Relaxed point defects in Ag2CNSClO4 (C2/c)

Each is one defect in a periodic cell, named by the atoms that it adds and removes. Nearby atoms may have rearranged, and its site needn't be the most stable one. Unless it was free, the lattice is the bulk crystal's, which may come from another functional.

One interstitial Al atom (Ag24AlC12Cl12N12O48S12, charge +3), loosely relaxed in r2SCAN:
121
Lattice="-7.6047 7.1507 0.0504 -7.6047 -7.1507 0.0504 -6.2969 0 17.0568" pbc="T T T"
Ag -3.718 -1.245 0.037
N -8.466 -3.657 0.133
Al -12.699 -1.425 0.157
N -1.62 -0.772 0.165
N -9.418 1.313 0.174
C -8.891 0.893 1.141
C -8.49 6.294 1.138
C -7.915 -3.608 1.177
O -4.067 1.401 1.319
O -12.312 -2.778 1.49
O -11.543 3.755 1.515
O -11.641 -0.618 1.55
Ag -5.893 -1.273 2.261
Cl -11.54 -1.87 2.411
S -7.436 6.1 2.38
O -10.202 -2.284 2.538
S -8.186 0.205 2.457
S -7.14 -3.526 2.613
Ag -14.082 1.208 2.742
Cl -3.576 1.167 2.67
O -9.795 -5.613 2.834
Cl -11.146 3.32 2.859
O -3.744 -0.244 2.978
O -11.475 1.903 2.976
O -9.726 3.507 3.038
Ag -6.718 1.901 3.276
O -12.191 -1.68 3.641
O -4.364 1.974 3.602
O -11.884 4.083 3.835
Ag -8.966 5.743 4.39
Ag -8.881 -3.778 4.494
Ag -9.382 0.94 4.485
O -6.579 3.776 4.687
O -6.121 -0.715 4.774
O -13.612 1.56 5.074
O -8.321 -1.2 5.525
O -6.643 -2.855 5.677
O -15.884 1.181 5.652
Cl -6.909 -1.418 5.778
O -14.307 -0.57 5.851
Cl -14.51 0.87 5.998
O -6.895 1.841 6.008
Cl -7.11 3.291 5.965
O -8.519 3.566 6.032
S -10.788 -3.644 6.146
S -10.797 5.979 6.114
S -10.97 1.11 6.348
Ag -4.268 1.128 6.451
Ag -11.875 3.565 6.462
Ag -11.911 -1.364 6.56
O -14.002 -3.242 7.095
O -6.542 -0.971 7.094
O -14.217 1.269 7.344
C -9.794 -3.604 7.46
C -9.849 5.959 7.457
C -9.878 1.119 7.583
N -9.077 -3.581 8.396
N -16.777 -1.228 8.47
N -9.126 1.153 8.488
Ag -6.905 -3.501 8.561
Ag -6.949 1.174 8.641
Ag -14.626 -1.221 8.714
N -4.774 1.222 8.739
N -12.464 -1.203 8.82
N -12.341 3.696 8.763
C -11.666 -5.932 9.729
C -11.708 -1.162 9.725
C -11.639 3.713 9.711
O -7.339 -1.285 9.982
O -15.225 0.927 10.096
O -7.477 3.35 10.208
Ag -9.618 -3.457 10.714
Ag -17.184 -1.074 10.785
Ag -9.623 1.36 10.773
S -10.66 -5.905 11.029
S -10.648 -1.118 10.975
S -10.671 3.721 11.043
Cl -7.008 -0.845 11.312
Cl -14.672 1.46 11.312
O -14.839 2.921 11.306
O -7.164 0.607 11.394
O -13.258 1.172 11.402
Cl -14.532 -3.29 11.484
O -14.719 -1.842 11.534
O -13.116 -3.579 11.575
O -5.633 -1.172 11.63
O -7.902 -1.468 12.273
O -15.372 0.911 12.454
O -15.228 -3.9 12.613
Ag -12.619 3.697 12.607
Ag -12.464 -5.748 12.723
Ag -12.439 -0.907 12.723
O -9.468 0.938 13.33
O -9.643 -3.986 13.384
O -16.73 -1.618 13.824
O -11.749 1.407 13.808
O -19.053 -1.224 14.076
O -10.325 -1.849 14.163
Cl -10.387 1.594 14.236
O -10.084 2.997 14.344
O -11.769 -3.721 14.399
Cl -10.393 -3.291 14.391
S -14.361 3.729 14.441
Cl -17.742 -0.962 14.569
S -13.96 -6.094 14.716
Ag -8.04 -0.961 14.718
O -17.502 0.447 14.693
S -13.899 -0.954 14.769
Ag -14.846 -3.347 14.904
Ag -15.014 1.356 15.006
O -10.228 0.973 15.571
C -13.379 4.205 15.635
O -9.795 -3.544 15.706
C -12.918 -6.525 15.851
O -17.647 -1.543 16.003
C -12.885 -1.053 16.051
N -12.684 4.631 16.483
N -19.743 0.277 16.744
Ag -8.745 2.163 16.747
N -12.178 -1.145 16.989
Ag -17.992 1.765 17.128

One interstitial Al atom (Ag24AlC12Cl12N12O48S12, charge +1), loosely relaxed in r2SCAN:
121
Lattice="-7.6047 7.1507 0.0504 -7.6047 -7.1507 0.0504 -6.2969 0 17.0568" pbc="T T T"
N -1.917 -1.132 0.075
Ag -4.064 3.345 0.117
N -9.522 -3.429 0.263
N -9.243 1.127 0.305
C -8.395 6.207 0.431
S -14.418 -0.774 0.829
C -8.761 -3.415 1.164
C -8.505 1.145 1.223
O -4.112 1.166 1.632
O -4.44 -3.265 1.664
O -11.651 -0.982 1.655
Ag -6.812 -5.701 1.822
Ag -6.276 -1.182 2.175
Ag -7.191 3.945 2.174
S -7.675 -3.411 2.4
S -7.445 1.189 2.482
O -11.986 1.727 2.68
O -11.691 -3.006 2.887
Cl -11.516 -1.584 2.928
Cl -3.491 0.765 2.874
Cl -11.672 3.131 2.882
O -9.712 -5.956 2.956
O -3.533 -0.699 2.968
O -10.231 3.236 3.107
O -10.292 -1.219 3.565
Ag -9.068 5.27 3.652
O -12.621 -1.027 3.841
O -4.213 1.336 3.986
O -12.382 3.643 4.029
Al -14.286 -1.727 4.319
Ag -9.053 1.103 4.346
Ag -9.123 -3.811 4.383
O -14.245 1.384 4.611
O -6.143 -0.974 4.735
O -13.552 -3.121 5.304
O -6.937 -2.961 5.767
Cl -6.925 -1.502 5.828
O -8.285 -1.016 5.753
O -6.469 1.79 5.829
O -14.317 -0.644 5.855
Cl -14.661 0.863 5.87
O -16.063 0.975 6.063
O -8.109 3.468 6.095
S -10.569 5.644 6.062
S -10.739 1.112 6.178
Cl -6.729 3.145 6.226
S -10.713 -3.739 6.276
Ag -4.085 0.734 6.43
Ag -11.879 3.477 6.512
Ag -11.429 -1.318 6.606
O -13.917 1.388 6.961
O -6.318 -1.105 7.086
C -9.656 5.718 7.421
C -9.745 1.119 7.492
O -13.814 -3.713 7.567
C -9.699 -3.69 7.568
N -9.05 1.112 8.444
N -8.998 -3.643 8.515
N -16.605 -1.356 8.452
Ag -14.442 -1.184 8.714
Ag -6.866 0.937 8.657
N -4.645 1.026 8.663
Ag -14.428 3.616 8.677
N -12.261 -1.132 8.774
N -12.266 3.516 8.788
C -11.565 -6.031 9.673
C -11.572 -1.126 9.737
C -11.592 3.565 9.757
O -14.916 1.063 9.939
O -7.38 -1.388 9.987
O -7.466 3.286 9.996
Ag -9.504 -3.459 10.821
Ag -17.135 -1.117 10.828
Ag -9.507 1.326 10.818
S -10.592 -5.932 10.988
S -10.609 -1.107 11.058
S -10.643 3.635 11.087
Cl -14.574 -3.321 11.285
O -14.738 -1.86 11.267
Cl -6.866 -0.925 11.263
O -7.037 0.526 11.327
Cl -14.477 1.467 11.26
O -13.166 -3.607 11.44
O -14.607 2.92 11.364
O -13.073 5.907 11.435
O -13.095 1.104 11.461
O -7.622 -1.54 12.331
O -15.312 0.843 12.262
O -15.331 -3.862 12.385
Ag -12.334 -5.668 12.775
Ag -12.431 -1.015 12.828
Ag -12.381 3.807 12.924
O -9.291 -3.824 13.285
O -17.055 -1.505 13.448
O -9.337 0.973 13.374
O -11.511 -3.39 13.985
O -11.586 1.153 14.116
O -11.675 6.086 14.092
O -9.889 -1.687 14.151
Cl -10.115 -3.124 14.255
O -17.631 0.616 14.338
O -10.125 2.999 14.328
Cl -17.881 -0.827 14.428
Cl -10.219 1.537 14.375
S -14.06 -5.604 14.604
S -14.171 -1.04 14.655
Ag -7.521 -0.812 14.707
S -14.102 3.654 14.749
Ag -15.252 1.36 14.844
Ag -15.375 -3.304 14.945
O -9.749 -3.55 15.584
C -12.899 -5.403 15.746
O -9.804 1.099 15.69
O -17.545 -1.281 15.755
C -13.169 -1.09 15.949
C -13.17 3.439 16.077
N -12.084 -5.231 16.577
N -12.454 -1.133 16.887
Ag -10.333 -1.165 17.047
Ag -17.635 1.419 17.015
N -12.535 3.28 17.063

One interstitial Al atom (Ag24AlC12Cl12N12O48S12, charge +2, atomic moments summing to 0.6 μB), loosely relaxed in r2SCAN:
121
Lattice="-7.6047 7.1507 0.0504 -7.6047 -7.1507 0.0504 -6.2969 0 17.0568" pbc="T T T"
Al -12.617 -1.368 0.125
Ag -3.8 -1.219 0.09
N -9.025 1.143 0.172
N -1.685 -1.1 0.319
Ag -12.653 2.056 0.262
N -8.812 -3.324 0.359
C -8.396 1.146 1.159
C -8.159 -3.384 1.337
O -4.12 1.497 1.321
C -8.516 6.036 1.253
O -11.652 -0.263 1.419
O -11.638 3.684 1.524
O -11.927 -2.506 1.595
Ag -6.086 -1.112 2.303
Cl -11.334 -1.358 2.399
S -7.465 1.123 2.53
Ag -14.158 1.276 2.543
S -7.413 6.015 2.482
O -9.95 -1.507 2.591
Ag -6.744 3.493 2.601
S -7.229 -3.433 2.683
Cl -3.638 1.207 2.662
O -9.844 -5.585 2.82
O -3.775 -0.225 2.904
Cl -11.152 3.356 2.877
O -9.764 3.735 2.973
O -11.302 1.938 3.089
O -12.049 -1.177 3.604
O -4.421 1.944 3.622
O -11.939 4.092 3.835
Ag -9.053 5.845 4.424
Ag -8.966 -3.765 4.504
Ag -9.015 1.043 4.456
O -6.075 -0.797 4.857
O -13.627 1.504 4.939
O -6.124 3.98 4.93
O -8.302 -1.211 5.565
O -15.863 1.178 5.668
O -6.671 -2.9 5.795
Cl -6.899 -1.454 5.849
O -6.768 1.871 5.811
O -8.321 3.651 5.759
O -14.287 -0.564 5.889
Cl -14.471 0.883 5.949
Cl -6.927 3.319 5.946
S -10.811 -3.664 6.191
S -10.814 1.078 6.184
S -10.842 5.94 6.175
Ag -4.338 1.098 6.395
Ag -11.869 3.454 6.412
Ag -11.865 -1.332 6.519
O -6.554 -0.977 7.161
O -14.096 1.364 7.249
O -14.073 -3.431 7.299
C -9.825 -3.66 7.512
C -9.83 1.093 7.504
C -9.859 5.935 7.491
N -9.134 -3.668 8.467
N -16.772 -1.237 8.495
N -9.141 1.119 8.46
Ag -6.945 1.19 8.614
Ag -14.55 3.581 8.632
Ag -14.608 -1.238 8.679
N -4.755 1.185 8.743
N -12.357 3.638 8.711
N -12.438 -1.202 8.771
C -11.73 -1.212 9.715
C -11.673 3.657 9.673
C -11.688 -5.975 9.763
O -7.423 -1.381 9.909
O -15.205 0.892 10.125
O -7.512 3.315 10.077
Ag -9.665 1.304 10.729
Ag -9.645 -3.545 10.788
Ag -17.215 -1.107 10.813
S -10.719 -1.202 11.003
S -10.718 3.665 11.011
S -10.74 -5.962 11.108
Cl -7.074 -0.949 11.238
O -7.251 0.499 11.328
Cl -14.634 -3.358 11.4
O -14.798 -1.903 11.445
O -13.228 1.085 11.429
Cl -14.635 1.396 11.35
O -14.788 2.858 11.368
O -5.688 -1.255 11.529
O -13.224 -3.661 11.556
O -7.937 -1.601 12.203
O -15.388 -3.961 12.476
O -15.34 0.833 12.484
Ag -12.616 3.685 12.672
Ag -12.625 -5.862 12.775
Ag -12.491 -1.114 12.773
O -9.682 0.862 13.235
O -9.485 -4.056 13.42
O -16.742 -1.697 13.739
O -11.898 1.112 14.043
O -11.455 5.818 13.974
Cl -10.518 1.461 14.243
O -11.693 -3.821 14.259
O -10.363 2.893 14.265
Cl -10.306 -3.456 14.437
O -10.192 -1.997 14.36
Cl -17.741 -1.032 14.484
O -17.527 0.378 14.573
S -14.237 3.681 14.62
Ag -7.949 -1.109 14.684
S -6.557 0.996 14.688
S -13.998 -1.213 14.791
Ag -14.493 -3.687 14.947
Ag -15.093 1.263 14.997
O -10.086 0.932 15.559
C -20.742 0.156 15.802
O -17.455 3.267 15.801
C -13.225 4.077 15.813
O -17.617 -1.582 15.926
C -12.96 -1.202 16.059
N -19.887 0.178 16.704
Ag -8.932 2.463 16.68
N -12.5 4.408 16.688
N -12.242 -1.204 16.996

One interstitial Zn atom (Ag24C12Cl12N12O48S12Zn, charge +2), loosely relaxed in r2SCAN:
121
Lattice="-7.6047 7.1507 0.0504 -7.6047 -7.1507 0.0504 -6.2969 0 17.0568" pbc="T T T"
N -9.18 -3.541 0.128
N -1.583 -1.135 0.119
Zn -11.442 0.508 0.304
N -9.599 1.015 0.492
C -8.476 -3.6 1.074
C -8.54 5.941 1.151
C -8.72 1.024 1.277
O -4.214 1.339 1.393
O -12.015 -0.963 1.539
O -11.324 3.917 1.57
Ag -6.435 3.394 2.248
S -7.47 -3.658 2.378
Ag -6.343 -1.317 2.357
S -7.51 1.037 2.373
O -11.836 1.77 2.415
S -7.594 5.819 2.494
Cl -3.786 0.892 2.708
Ag -14.325 1.014 2.682
O -11.553 -2.907 2.768
Cl -11.417 -1.469 2.808
O -3.948 -0.562 2.764
Cl -11.342 3.108 2.779
O -10.034 -1.099 2.865
O -2.393 1.213 2.916
O -10.008 3.005 3.301
O -4.609 1.512 3.717
O -12.223 3.693 3.752
O -12.16 -0.914 3.895
Ag -9.081 -3.879 4.338
Ag -9.207 5.682 4.369
Ag -8.994 0.929 4.497
O -6.213 3.832 4.737
O -6.14 -0.929 4.812
O -13.72 1.455 4.971
O -8.381 -1.292 5.505
O -6.796 -3.028 5.707
O -15.963 1.135 5.674
O -8.366 3.576 5.697
Cl -6.989 -1.583 5.793
O -6.83 1.783 5.772
Cl -6.966 3.244 5.826
O -14.405 -0.626 5.887
Cl -14.58 0.819 5.964
S -10.837 -3.715 6.135
S -10.848 1.016 6.247
S -10.913 5.803 6.174
Ag -4.358 1.02 6.337
Ag -11.95 -1.404 6.527
Ag -11.959 3.349 6.457
O -14.045 -3.442 7.137
O -6.635 -1.134 7.114
O -14.207 1.276 7.274
C -9.813 -3.668 7.425
C -9.859 5.836 7.441
C -9.819 1.089 7.528
N -9.089 -3.624 8.354
N -16.724 -1.29 8.408
N -9.083 1.138 8.449
Ag -14.553 -1.292 8.647
Ag -6.903 1.147 8.561
Ag -14.514 3.585 8.624
N -4.728 1.176 8.691
N -12.372 -1.266 8.845
N -12.33 3.601 8.788
C -11.596 -5.939 9.662
C -11.608 3.639 9.719
C -11.625 -1.218 9.757
O -7.31 -1.354 10.038
O -14.819 1.01 9.993
O -7.324 3.36 10.092
Ag -9.439 -3.452 10.707
Ag -17.138 -1.079 10.77
Ag -9.498 1.309 10.769
S -10.556 -5.888 10.939
S -10.569 -1.151 11.017
S -10.59 3.671 11.013
Cl -6.834 -0.881 11.315
Cl -14.448 1.469 11.305
Cl -14.535 -3.268 11.424
O -6.975 0.576 11.36
O -14.622 2.921 11.37
O -14.774 -1.828 11.455
O -13.042 5.938 11.545
O -13.064 1.159 11.591
O -13.126 -3.501 11.668
O -15.306 0.846 12.299
O -7.626 -1.469 12.376
O -15.323 -3.903 12.469
Ag -12.335 -5.696 12.692
Ag -12.303 -1.021 12.823
Ag -12.322 3.794 12.82
O -9.229 -3.865 13.329
O -9.324 0.899 13.326
O -16.877 -1.577 13.74
O -11.438 -3.547 14.152
O -19.107 -0.943 14.191
O -11.484 1.014 14.309
O -10.099 2.932 14.278
Cl -10.027 -3.276 14.371
O -9.841 -1.828 14.385
O -17.366 0.654 14.372
Cl -10.121 1.474 14.381
Cl -17.73 -0.738 14.531
S -13.867 -5.85 14.725
S -14.008 -1.037 14.699
Ag -14.956 1.405 14.684
S -13.924 3.693 14.73
Ag -7.423 -1.024 14.847
Ag -15.263 -3.385 14.87
O -9.535 1.113 15.666
O -17.231 3.339 15.711
C -12.695 -5.89 15.843
C -12.994 -1.198 15.959
O -17.513 -1.078 15.966
C -12.933 3.635 16.039
N -19.442 1.272 16.725
N -12.261 -1.367 16.883
Ag -10.083 -0.91 16.981
N -12.244 3.614 16.997
Ag -11.808 -3.601 17.057
Ag -10.054 3.5 17.071

One interstitial Zn atom (Ag24C12Cl12N12O48S12Zn), loosely relaxed in r2SCAN:
121
Lattice="-7.6047 7.1507 0.0504 -7.6047 -7.1507 0.0504 -6.2969 0 17.0568" pbc="T T T"
N -1.64 -1.214 0.14
N -9.334 1.168 0.121
N -9.292 -3.716 0.275
C -8.629 1.124 1.065
O -4.347 1.169 1.127
C -8.622 -3.714 1.248
C -8.563 5.938 1.153
O -4.327 -3.442 1.458
O -12.109 -0.858 1.623
Ag -6.747 3.49 2.104
Ag -6.535 -1.49 2.161
S -7.598 1.063 2.341
Ag -14.108 1.158 2.268
Cl -3.922 0.827 2.46
S -7.595 5.927 2.482
S -7.7 -3.716 2.603
O -9.998 -1.318 2.561
O -11.75 -2.929 2.696
Cl -11.408 -1.462 2.714
O -4.1 -0.599 2.675
O -2.552 1.185 2.679
O -11.388 1.83 2.817
Cl -11.328 3.283 2.755
O -9.95 3.704 2.814
O -4.8 1.536 3.413
O -12.064 3.851 3.862
O -11.856 -0.936 3.974
Ag -9.194 0.924 4.245
Ag -9.34 5.9 4.293
Zn -11.659 -3.915 4.582
O -6.267 -0.874 4.624
O -13.546 1.358 4.725
O -6.101 3.75 4.69
Ag -9.219 -3.965 5.07
O -6.816 -2.995 5.533
O -8.446 -1.289 5.462
O -15.749 0.927 5.48
O -8.321 3.725 5.484
Cl -7.029 -1.549 5.647
Cl -14.331 0.762 5.783
O -6.958 1.816 5.772
Cl -6.997 3.255 5.777
O -14.051 -0.661 5.87
S -10.786 1.075 6.18
S -10.909 6.063 6.219
Ag -11.053 -5.626 6.391
Ag -11.975 3.429 6.364
Ag -11.588 -1.484 6.541
O -6.603 -1.118 6.951
O -14.019 1.397 7.032
O -14.129 -3.392 7.082
C -9.748 1.191 7.445
C -9.83 5.95 7.455
C -9.676 -3.487 8.146
N -8.505 -3.541 8.074
S -11.309 -3.451 8.16
N -16.684 -1.279 8.412
N -9.018 1.272 8.368
Ag -6.871 1 8.474
Ag -14.548 -1.067 8.584
Ag -14.07 3.693 8.555
N -11.979 3.65 8.731
N -12.482 -0.61 8.927
N -4.786 0.701 8.854
C -11.342 3.678 9.724
C -11.671 -6.281 9.817
C -11.722 -0.704 9.818
O -14.722 -3.743 10.017
O -7.378 -1.384 10.013
O -14.981 1.125 10.017
Ag -9.3 1.439 10.723
Ag -16.881 -1.057 10.833
Ag -10.265 -3.425 10.856
S -10.621 -0.88 11.025
S -10.619 -6.019 11.058
S -10.446 3.723 11.092
Cl -14.344 -3.264 11.325
Cl -6.941 -0.927 11.308
O -7.013 0.537 11.345
Cl -14.558 1.602 11.312
O -14.522 -1.809 11.368
O -14.756 3.033 11.387
O -13.151 1.316 11.529
O -12.952 -3.56 11.594
O -13.17 5.842 11.598
O -15.177 -3.873 12.336
O -7.8 -1.469 12.336
O -15.343 0.934 12.34
Ag -12.314 3.73 12.798
Ag -12.325 -5.876 12.887
Ag -12.351 -0.826 12.855
O -9.506 -3.89 13.253
O -9.351 0.93 13.281
O -16.896 -1.525 13.456
O -11.535 1.252 14.157
O -11.515 5.897 14.193
O -11.615 -3.671 14.304
O -10.108 -1.849 14.299
Cl -10.225 -3.306 14.361
Cl -10.122 1.497 14.359
O -9.916 2.946 14.391
Cl -17.729 -0.94 14.483
O -17.575 0.517 14.454
S -14.048 3.657 14.627
S -14.074 -5.892 14.68
S -14.04 -1.135 14.681
Ag -7.574 -1.081 14.849
Ag -15.123 1.314 14.838
Ag -15.131 -3.45 14.999
O -9.688 0.932 15.611
O -17.24 3.397 15.658
O -17.315 -1.424 15.781
C -13.071 3.621 15.944
C -13.104 -5.929 16.002
C -13.044 -1.201 15.983
N -12.345 -1.267 16.933
N -12.381 3.602 16.903
Ag -10.127 -1.343 17.001
N -20.02 1.205 17.011
Ag -17.829 1.269 17.066
Ag -10.178 3.494 17.057

One interstitial Zn atom (Ag24C12Cl12N12O48S12Zn, charge +1, atomic moments summing to 0.6 μB), loosely relaxed in r2SCAN:
121
Lattice="-7.6047 7.1507 0.0504 -7.6047 -7.1507 0.0504 -6.2969 0 17.0568" pbc="T T T"
N -1.609 -1.191 0.126
Zn -11.378 0.406 0.299
N -9.413 -3.616 0.448
N -9.541 0.941 0.477
C -8.529 5.904 1.134
C -8.68 0.954 1.285
C -8.73 -3.673 1.408
O -11.283 3.801 1.435
O -11.927 -1.102 1.53
O -4.174 1.391 1.536
Ag -6.292 -1.508 2.019
Ag -6.43 3.312 2.241
S -7.501 0.953 2.407
O -11.786 1.678 2.38
S -7.53 5.815 2.44
S -7.607 -3.701 2.606
Ag -14.283 1.052 2.552
Cl -11.317 3.048 2.67
O -3.997 -0.615 2.772
Cl -3.803 0.834 2.816
O -11.585 -2.956 2.918
Cl -11.418 -1.527 2.864
O -10.032 -1.177 2.974
O -2.409 1.095 3.099
O -9.985 2.99 3.211
O -12.23 3.643 3.606
O -4.639 1.41 3.846
O -12.206 -0.882 3.87
Ag -9.158 5.689 4.309
Ag -9.211 -3.885 4.505
Ag -9.009 0.874 4.472
O -6.209 -1.01 4.706
O -6.229 3.809 4.747
O -13.732 1.456 4.931
O -8.379 -1.327 5.611
O -15.949 1.117 5.708
O -8.4 3.585 5.671
O -6.75 -3.022 5.838
Cl -6.961 -1.574 5.801
O -6.883 1.779 5.799
Cl -7.006 3.24 5.829
O -14.372 -0.62 5.887
Cl -14.553 0.827 5.949
S -10.877 5.792 6.123
S -10.845 1.045 6.226
S -10.937 -3.707 6.273
Ag -4.421 0.962 6.376
Ag -11.937 3.378 6.398
Ag -11.953 -1.352 6.514
O -14.106 -3.437 7.145
O -6.519 -1.005 7.052
O -14.143 1.304 7.241
C -9.852 5.836 7.412
C -9.871 -3.651 7.526
C -9.829 1.114 7.518
N -9.119 -3.61 8.434
N -16.736 -1.275 8.393
N -9.113 1.162 8.454
Ag -6.923 1.203 8.591
Ag -14.524 3.593 8.615
Ag -14.561 -1.264 8.654
N -4.735 1.167 8.708
N -12.372 -1.208 8.843
N -12.324 3.624 8.766
C -11.606 -5.96 9.681
C -11.602 3.658 9.699
C -11.635 -1.159 9.763
O -14.84 1.056 9.949
O -7.299 -1.331 9.978
O -7.357 3.372 10.055
Ag -9.489 -3.425 10.765
Ag -17.068 -1.088 10.796
Ag -9.488 1.341 10.798
S -10.567 -5.916 10.955
S -10.598 -1.098 11.036
S -10.589 3.691 10.995
Cl -6.847 -0.883 11.273
O -6.982 0.572 11.337
Cl -14.467 1.497 11.267
Cl -14.478 -3.278 11.375
O -14.669 -1.823 11.397
O -14.641 2.945 11.357
O -13.058 -3.547 11.508
O -13.083 1.192 11.545
O -13.062 5.929 11.531
O -15.328 0.853 12.238
O -7.664 -1.486 12.304
O -15.201 -3.875 12.463
Ag -12.354 -5.682 12.723
Ag -12.38 -1 12.829
Ag -12.297 3.776 12.839
O -9.246 -3.863 13.296
O -9.198 0.992 13.319
O -16.77 -1.538 13.63
O -11.479 -3.487 14.018
O -19.021 -1.14 14.195
O -11.411 1.064 14.153
O -10.078 3.007 14.237
Cl -10.078 -3.268 14.317
O -17.453 0.619 14.337
Cl -10.066 1.56 14.327
O -9.843 -1.828 14.359
Cl -17.651 -0.813 14.477
S -14.037 -0.901 14.744
Ag -15.087 1.453 14.662
S -14.002 3.708 14.683
S -13.834 -5.933 14.752
Ag -7.475 -1.017 14.812
Ag -14.452 -3.406 15.451
O -9.55 1.2 15.641
O -17.359 3.304 15.654
C -12.65 -6.145 15.852
O -17.362 -1.161 15.891
C -12.951 -0.616 15.938
C -13.04 3.629 16.008
N -19.418 0.974 16.736
N -12.198 -0.551 16.848
Ag -12.027 -3.415 17.017
Ag -10.066 -0.911 16.986
Ag -10.208 3.5 17.022
N -12.366 3.585 16.977

One interstitial Cu atom (Ag24C12Cl12CuN12O48S12, charge +1), loosely relaxed in r2SCAN:
121
Lattice="-7.6047 7.1507 0.0504 -7.6047 -7.1507 0.0504 -6.2969 0 17.0568" pbc="T T T"
N -9.266 -3.516 0.243
N -1.577 -1.224 0.152
N -8.973 1.16 0.21
C -8.554 -3.554 1.181
C -8.353 1.12 1.209
C -8.497 5.892 1.161
Cu -12.534 0.902 1.313
O -4.146 1.405 1.468
O -11.753 3.71 1.46
O -11.821 -1.057 1.57
Ag -6.271 3.34 2.24
Ag -6.308 -1.278 2.256
S -7.531 -3.578 2.472
S -7.517 5.823 2.484
S -7.433 1.073 2.569
O -3.857 -0.568 2.734
Cl -3.705 0.888 2.741
Ag -14.781 1.11 2.774
O -11.515 1.729 2.769
Cl -11.351 3.226 2.752
O -11.485 -2.964 2.906
Cl -11.345 -1.518 2.886
O -9.912 -5.945 3.011
O -9.961 3.482 3.007
O -9.962 -1.164 3.052
O -4.505 1.449 3.804
O -12.189 3.775 3.78
O -12.156 -0.914 3.909
Ag -9.119 -3.749 4.398
Ag -9.147 0.98 4.402
Ag -9.16 5.683 4.359
O -6.144 -0.926 4.807
O -6.199 3.87 4.753
O -13.804 1.492 4.997
O -8.356 -1.209 5.614
O -8.38 3.553 5.626
O -6.805 -2.976 5.801
Cl -6.963 -1.521 5.843
O -16.01 1.199 5.812
O -6.802 1.803 5.754
Cl -6.976 3.253 5.809
O -14.469 -0.587 5.93
Cl -14.621 0.862 6.025
S -10.87 -3.672 6.185
S -10.884 1.095 6.205
S -10.882 5.817 6.162
Ag -4.358 1.018 6.346
Ag -11.971 -1.352 6.465
Ag -11.99 3.413 6.456
O -14.121 -3.422 7.141
O -6.536 -1.041 7.133
O -14.17 1.3 7.32
C -9.858 -3.631 7.478
C -9.846 1.143 7.479
C -9.875 5.856 7.461
N -9.143 -3.601 8.415
N -9.117 1.174 8.405
N -16.771 -1.264 8.453
Ag -6.96 -3.557 8.595
Ag -14.588 -1.273 8.648
Ag -6.94 1.204 8.559
N -4.758 1.214 8.665
N -12.396 -1.186 8.767
N -12.382 3.59 8.791
C -11.639 -5.909 9.648
C -11.667 -1.138 9.694
C -11.657 3.608 9.721
O -7.395 -1.387 10.016
O -7.344 3.447 9.983
O -14.984 0.977 10.102
Ag -9.571 -3.423 10.758
Ag -17.152 -1.066 10.799
Ag -9.519 1.327 10.757
S -10.637 -5.873 10.945
S -10.648 -1.081 10.979
S -10.633 3.642 11.004
Cl -14.514 -3.259 11.338
Cl -6.928 -0.898 11.291
O -7.081 0.559 11.315
O -14.69 -1.809 11.421
Cl -14.559 1.502 11.372
O -14.743 2.951 11.385
O -13.115 -3.563 11.539
O -5.534 -1.217 11.488
O -13.154 1.224 11.6
O -15.317 -3.898 12.357
O -7.725 -1.476 12.353
O -15.352 0.911 12.434
Ag -12.395 -5.74 12.742
Ag -12.374 -0.908 12.809
Ag -12.358 3.715 12.832
O -9.362 0.937 13.339
O -9.392 -3.842 13.353
O -16.998 -1.516 13.363
O -10.139 -1.724 14.143
O -11.596 -3.594 14.164
O -17.828 0.535 14.228
O -11.537 1.241 14.238
O -11.587 5.759 14.201
Cl -10.23 -3.164 14.308
Cl -17.835 -0.925 14.377
Cl -10.127 1.506 14.422
O -9.925 2.957 14.442
S -14.013 -5.881 14.65
S -13.991 -1.184 14.716
S -14.037 3.687 14.728
Ag -7.578 -1.021 14.846
Ag -14.712 1.261 14.827
Ag -15.114 -3.501 14.911
O -9.755 -3.455 15.663
O -17.304 -1.236 15.691
O -9.67 0.963 15.681
C -12.96 -5.978 15.895
C -12.989 -1.209 16.019
C -13.038 3.671 16.031
Ag -17.228 1.455 16.394
N -19.802 1.095 16.839
N -12.281 -1.225 16.962
N -12.331 3.667 16.976
Ag -17.747 -3.435 17.093
Ag -10.081 -1.164 17.069
